Relaxed crystal structures

Pb2Ga2S5 (Pbca), relaxed in r2SCAN+rVV10:
{"group": "Pbca", "cell": {"a": 11.091, "b": 12.437, "c": 11.976}, "sites": [["Pb", "8c", 0.0096, 0.2065, 0.0165], ["Pb", "8c", 0.2367, 0.692, 0.7455], ["Ga", "8c", 0.0645, 0.5434, 0.2], ["Ga", "8c", 0.2341, 0.0263, 0.4602], ["S", "8c", 0.0077, 0.7154, 0.2094], ["S", "8c", 0.0734, 0.5668, 0.8869], ["S", "8c", 0.0892, 0.0279, 0.8767], ["S", "8c", 0.2414, 0.0345, 0.1377], ["S", "8c", 0.2456, 0.2062, 0.4717]]}

Sr2Ga2S5 (Pbca), relaxed in r2SCAN+rVV10:
{"group": "Pbca", "cell": {"a": 11.128, "b": 12.48, "c": 11.996}, "sites": [["Sr", "8c", 0.0004, 0.1966, 0.0252], ["Sr", "8c", 0.2483, 0.1917, 0.7449], ["Ga", "8c", 0.0603, 0.5483, 0.2024], ["Ga", "8c", 0.2254, 0.0264, 0.4634], ["S", "8c", 0.0056, 0.7184, 0.2217], ["S", "8c", 0.0701, 0.5654, 0.8853], ["S", "8c", 0.0952, 0.025, 0.8781], ["S", "8c", 0.2362, 0.2046, 0.4851], ["S", "8c", 0.2455, 0.0409, 0.1384]]}

Na2Ge2S5 (Cmcm), relaxed in r2SCAN+rVV10:
{"group": "Cmcm", "cell": {"a": 12.811, "b": 12.748, "c": 10.479}, "sites": [["Na", "8e", 0.1489, 0, 0], ["Na", "8g", 0.1658, 0.2486, 0.25], ["Ge", "8f", 0, 0.256, 0.579], ["Ge", "8g", 0.1387, 0.5432, 0.25], ["S", "4c", 0, 0.4391, 0.25], ["S", "4c", 0, 0.8465, 0.25], ["S", "8f", 0, 0.1555, 0.0854], ["S", "8g", 0.2236, 0.949, 0.25], ["S", "16h", 0.1456, 0.3541, 0.5759]]}
